Relaxed structures from a DFT study of RuO(CH2CHCH2) adsorbed on Ru(0001)

They can include metastable forms and reference structures, such as a clean host or a free molecule. Learned potentials proposed many of the starting structures, and made any amorphous part.

A slab (C3H5ORu65), relaxed in rev-vdW-DF2 with the first 32 atoms held:
74
Lattice="10.8425 0 0 -5.4212 9.3898 0 0 0 25" pbc="T T F"
Ru 0 1.565 6
Ru 2.711 1.565 6
Ru 5.421 1.565 6
Ru 8.132 1.565 6
Ru -1.355 3.912 6
Ru 1.355 3.912 6
Ru 4.066 3.912 6
Ru 6.777 3.912 6
Ru -2.711 6.26 6
Ru 0 6.26 6
Ru 2.711 6.26 6
Ru 5.421 6.26 6
Ru -4.066 8.607 6
Ru -1.355 8.607 6
Ru 1.355 8.607 6
Ru 4.066 8.607 6
Ru 1.355 0.783 8.138
Ru 4.066 0.783 8.138
Ru 6.777 0.783 8.138
Ru 9.487 0.783 8.138
Ru 0 3.13 8.138
Ru 2.711 3.13 8.138
Ru 5.421 3.13 8.138
Ru 8.132 3.13 8.138
Ru -1.355 5.477 8.138
Ru 1.355 5.477 8.138
Ru 4.066 5.477 8.138
Ru 6.777 5.477 8.138
Ru -2.711 7.825 8.138
Ru 0 7.825 8.138
Ru 2.711 7.825 8.138
Ru 5.421 7.825 8.138
Ru 4.082 8.611 10.239
Ru -0.004 1.564 10.266
Ru 2.705 1.563 10.271
Ru 5.423 1.569 10.268
Ru 8.135 1.562 10.275
Ru -1.355 3.915 10.27
Ru 1.364 3.903 10.25
Ru 4.07 3.911 10.266
Ru 6.782 3.907 10.261
Ru -2.707 6.264 10.267
Ru 0.007 6.256 10.277
Ru 2.715 6.262 10.279
Ru 5.421 6.252 10.27
Ru -4.052 8.608 10.275
Ru -1.344 8.601 10.268
Ru 1.371 8.604 10.267
Ru 1.329 0.792 12.326
Ru 4.056 0.799 12.35
Ru 9.482 0.761 12.325
Ru 2.71 3.099 12.318
Ru 8.134 3.134 12.327
Ru 0.011 3.15 12.328
Ru 5.427 3.163 12.318
Ru -1.395 5.456 12.335
Ru 6.782 5.479 12.323
Ru -2.75 7.8 12.321
Ru 5.454 7.84 12.317
Ru 6.779 0.826 12.357
Ru 1.208 5.379 12.381
Ru 4.142 5.427 12.411
Ru 2.743 7.98 12.382
Ru 0.002 7.839 12.463
C -0.131 9.364 14.12
Ru 2.257 6.538 14.184
H 4.327 0.543 14.344
H 6.167 0.613 14.423
O 3.828 5.611 14.361
C -0.1 8.04 14.715
H -1.067 7.564 14.913
C 1.033 7.574 15.513
H 1.67 8.376 15.921
H 0.757 6.829 16.275

A slab (C3H5ORu65), relaxed in rev-vdW-DF2 with the first 32 atoms held:
74
Lattice="10.8425 0 0 -5.4212 9.3898 0 0 0 25" pbc="T T F"
Ru 0 1.565 6
Ru 2.711 1.565 6
Ru 5.421 1.565 6
Ru 8.132 1.565 6
Ru -1.355 3.912 6
Ru 1.355 3.912 6
Ru 4.066 3.912 6
Ru 6.777 3.912 6
Ru -2.711 6.26 6
Ru 0 6.26 6
Ru 2.711 6.26 6
Ru 5.421 6.26 6
Ru -4.066 8.607 6
Ru -1.355 8.607 6
Ru 1.355 8.607 6
Ru 4.066 8.607 6
Ru 1.355 0.783 8.138
Ru 4.066 0.783 8.138
Ru 6.777 0.783 8.138
Ru 9.487 0.783 8.138
Ru 0 3.13 8.138
Ru 2.711 3.13 8.138
Ru 5.421 3.13 8.138
Ru 8.132 3.13 8.138
Ru -1.355 5.477 8.138
Ru 1.355 5.477 8.138
Ru 4.066 5.477 8.138
Ru 6.777 5.477 8.138
Ru -2.711 7.825 8.138
Ru 0 7.825 8.138
Ru 2.711 7.825 8.138
Ru 5.421 7.825 8.138
Ru 4.085 3.916 10.241
Ru 0.004 1.564 10.274
Ru 2.719 1.572 10.269
Ru 5.427 1.562 10.276
Ru 8.139 1.557 10.271
Ru -1.355 3.915 10.251
Ru 1.366 3.906 10.275
Ru 6.78 3.899 10.272
Ru -2.709 6.247 10.274
Ru 0.011 6.256 10.265
Ru 2.705 6.256 10.27
Ru 5.436 6.263 10.274
Ru -4.061 8.608 10.271
Ru -1.345 8.596 10.267
Ru 1.358 8.605 10.262
Ru 4.078 8.597 10.267
Ru 6.785 0.778 12.325
Ru 9.453 0.752 12.334
Ru 5.4 3.133 12.327
Ru 8.16 3.123 12.329
Ru 6.771 5.443 12.327
Ru -1.375 5.491 12.315
Ru 4.099 5.5 12.318
Ru -2.701 7.804 12.346
Ru 0.035 7.813 12.316
Ru 2.715 7.835 12.324
Ru 5.388 7.798 12.323
Ru 4.099 0.758 12.355
Ru -0.144 3.05 12.379
Ru 2.851 3.08 12.381
Ru 1.351 5.567 12.412
Ru 1.369 0.772 12.469
C -2.786 9.31 14.118
Ru 1.371 3.386 14.194
H -2.776 8.194 14.347
H 3.634 0.358 14.408
O 1.353 5.212 14.364
C 1.515 0.618 14.727
H 0.619 0.026 14.937
C 1.699 1.827 15.53
H 2.719 1.973 15.92
H 0.93 1.957 16.308

A slab (C3H5ORu65), relaxed in rev-vdW-DF2 with the first 32 atoms held:
74
Lattice="10.8425 0 0 -5.4212 9.3898 0 0 0 25" pbc="T T F"
Ru 0 1.565 6
Ru 2.711 1.565 6
Ru 5.421 1.565 6
Ru 8.132 1.565 6
Ru -1.355 3.912 6
Ru 1.355 3.912 6
Ru 4.066 3.912 6
Ru 6.777 3.912 6
Ru -2.711 6.26 6
Ru 0 6.26 6
Ru 2.711 6.26 6
Ru 5.421 6.26 6
Ru -4.066 8.607 6
Ru -1.355 8.607 6
Ru 1.355 8.607 6
Ru 4.066 8.607 6
Ru 1.355 0.783 8.138
Ru 4.066 0.783 8.138
Ru 6.777 0.783 8.138
Ru 9.487 0.783 8.138
Ru 0 3.13 8.138
Ru 2.711 3.13 8.138
Ru 5.421 3.13 8.138
Ru 8.132 3.13 8.138
Ru -1.355 5.477 8.138
Ru 1.355 5.477 8.138
Ru 4.066 5.477 8.138
Ru 6.777 5.477 8.138
Ru -2.711 7.825 8.138
Ru 0 7.825 8.138
Ru 2.711 7.825 8.138
Ru 5.421 7.825 8.138
Ru -2.69 6.277 10.249
Ru 2.697 6.272 10.232
Ru -4.066 8.597 10.239
Ru 0.007 1.56 10.272
Ru 2.721 1.56 10.268
Ru 5.424 1.552 10.267
Ru 8.137 1.554 10.273
Ru -1.356 3.908 10.272
Ru 1.366 3.907 10.265
Ru 4.077 3.909 10.3
Ru 6.771 3.906 10.29
Ru 0.007 6.246 10.26
Ru 5.426 6.25 10.271
Ru -1.346 8.606 10.275
Ru 1.359 8.605 10.277
Ru 4.087 8.582 10.283
Ru 4.093 0.783 12.319
Ru 6.787 0.765 12.321
Ru 9.464 0.784 12.32
Ru -0.004 3.127 12.322
Ru 2.673 3.113 12.33
Ru 8.172 3.114 12.33
Ru -1.37 5.47 12.32
Ru 1.38 5.473 12.323
Ru 0.002 7.805 12.322
Ru 2.686 7.837 12.324
Ru 1.346 0.801 12.358
Ru 5.411 3.076 12.428
Ru 6.922 5.44 12.378
Ru 3.92 5.467 12.373
Ru -2.679 7.823 12.352
Ru 5.424 7.809 12.483
C -4.12 8.678 14.058
Ru 5.45 5.316 14.227
H 1.347 0.419 14.286
H -3.117 8.224 14.347
O 5.438 3.486 14.365
C 5.606 8.027 14.726
H 4.733 8.652 14.945
C 5.791 6.847 15.573
H 6.818 6.696 15.945
H 5.038 6.747 16.369

A slab (C3H5ORu65), relaxed in rev-vdW-DF2 with the first 32 atoms held:
74
Lattice="10.8425 0 0 -5.4212 9.3898 0 0 0 25" pbc="T T F"
Ru 0 1.565 6
Ru 2.711 1.565 6
Ru 5.421 1.565 6
Ru 8.132 1.565 6
Ru -1.355 3.912 6
Ru 1.355 3.912 6
Ru 4.066 3.912 6
Ru 6.777 3.912 6
Ru -2.711 6.26 6
Ru 0 6.26 6
Ru 2.711 6.26 6
Ru 5.421 6.26 6
Ru -4.066 8.607 6
Ru -1.355 8.607 6
Ru 1.355 8.607 6
Ru 4.066 8.607 6
Ru 1.355 0.783 8.138
Ru 4.066 0.783 8.138
Ru 6.777 0.783 8.138
Ru 9.487 0.783 8.138
Ru 0 3.13 8.138
Ru 2.711 3.13 8.138
Ru 5.421 3.13 8.138
Ru 8.132 3.13 8.138
Ru -1.355 5.477 8.138
Ru 1.355 5.477 8.138
Ru 4.066 5.477 8.138
Ru 6.777 5.477 8.138
Ru -2.711 7.825 8.138
Ru 0 7.825 8.138
Ru 2.711 7.825 8.138
Ru 5.421 7.825 8.138
Ru 5.443 6.267 10.241
Ru 2.724 1.55 10.256
Ru 0.008 1.568 10.271
Ru 5.424 1.565 10.274
Ru 8.135 1.56 10.264
Ru -1.345 3.913 10.276
Ru 1.367 3.909 10.256
Ru 4.074 3.901 10.285
Ru 6.768 3.907 10.279
Ru -2.697 6.256 10.274
Ru 0.013 6.258 10.273
Ru 2.712 6.262 10.271
Ru -4.062 8.611 10.262
Ru -1.343 8.597 10.277
Ru 1.363 8.606 10.272
Ru 4.071 8.6 10.263
Ru 1.363 0.778 12.322
Ru 4.063 0.761 12.329
Ru 6.767 0.806 12.335
Ru 9.483 0.774 12.322
Ru -0.038 3.112 12.332
Ru 8.118 3.124 12.327
Ru -1.364 5.473 12.329
Ru 6.822 5.486 12.328
Ru -2.707 7.833 12.331
Ru 0.022 7.805 12.33
Ru 5.432 7.837 12.325
Ru 2.719 7.851 12.34
Ru 2.64 3.061 12.394
Ru 5.481 3.087 12.391
Ru 1.383 5.462 12.409
Ru 4.119 5.621 12.372
O 1.966 4.166 13.949
Ru 3.94 4.32 14.264
H 6.674 3.664 15.191
C 5.658 3.803 15.56
H 5.797 5.974 15.598
C 5.19 5.105 15.867
H 5.232 2.932 16.072
C 3.823 5.274 16.208
H 3.398 6.278 16.264
H 3.305 4.508 16.797

A slab (C3H5ORu65), relaxed in rev-vdW-DF2 with the first 32 atoms held:
74
Lattice="10.8425 0 0 -5.4212 9.3898 0 0 0 25" pbc="T T F"
Ru 0 1.565 6
Ru 2.711 1.565 6
Ru 5.421 1.565 6
Ru 8.132 1.565 6
Ru -1.355 3.912 6
Ru 1.355 3.912 6
Ru 4.066 3.912 6
Ru 6.777 3.912 6
Ru -2.711 6.26 6
Ru 0 6.26 6
Ru 2.711 6.26 6
Ru 5.421 6.26 6
Ru -4.066 8.607 6
Ru -1.355 8.607 6
Ru 1.355 8.607 6
Ru 4.066 8.607 6
Ru 1.355 0.783 8.138
Ru 4.066 0.783 8.138
Ru 6.777 0.783 8.138
Ru 9.487 0.783 8.138
Ru 0 3.13 8.138
Ru 2.711 3.13 8.138
Ru 5.421 3.13 8.138
Ru 8.132 3.13 8.138
Ru -1.355 5.477 8.138
Ru 1.355 5.477 8.138
Ru 4.066 5.477 8.138
Ru 6.777 5.477 8.138
Ru -2.711 7.825 8.138
Ru 0 7.825 8.138
Ru 2.711 7.825 8.138
Ru 5.421 7.825 8.138
Ru 5.444 1.573 10.243
Ru 0.001 1.577 10.256
Ru 2.711 1.565 10.284
Ru 8.143 1.556 10.265
Ru -1.351 3.917 10.277
Ru 1.365 3.903 10.276
Ru 4.06 3.9 10.276
Ru 6.787 3.917 10.274
Ru -2.702 6.26 10.275
Ru 0.008 6.256 10.27
Ru 2.714 6.254 10.265
Ru 5.432 6.257 10.275
Ru -4.06 8.609 10.254
Ru -1.348 8.597 10.273
Ru 1.356 8.606 10.262
Ru 4.079 8.603 10.272
Ru 6.793 0.784 12.325
Ru 9.49 0.785 12.324
Ru -0.015 3.133 12.33
Ru 8.142 3.125 12.33
Ru 5.452 3.163 12.325
Ru -1.358 5.506 12.33
Ru 1.373 5.456 12.335
Ru 4.052 5.471 12.33
Ru 6.777 5.464 12.33
Ru 0.026 7.815 12.335
Ru 2.704 7.819 12.324
Ru 5.388 7.79 12.332
Ru 1.265 0.751 12.396
Ru 4.213 0.756 12.372
Ru 2.709 3.201 12.396
Ru -2.712 7.849 12.409
O -3.551 9.001 13.949
Ru 3.004 1.232 14.272
H 3.849 3.903 15.214
H 5.399 1.966 15.572
C 3.458 2.954 15.579
C 4.347 1.884 15.857
H 2.502 3.025 16.112
C 3.801 0.617 16.192
H -0.972 9.129 16.222
H 2.891 0.554 16.799
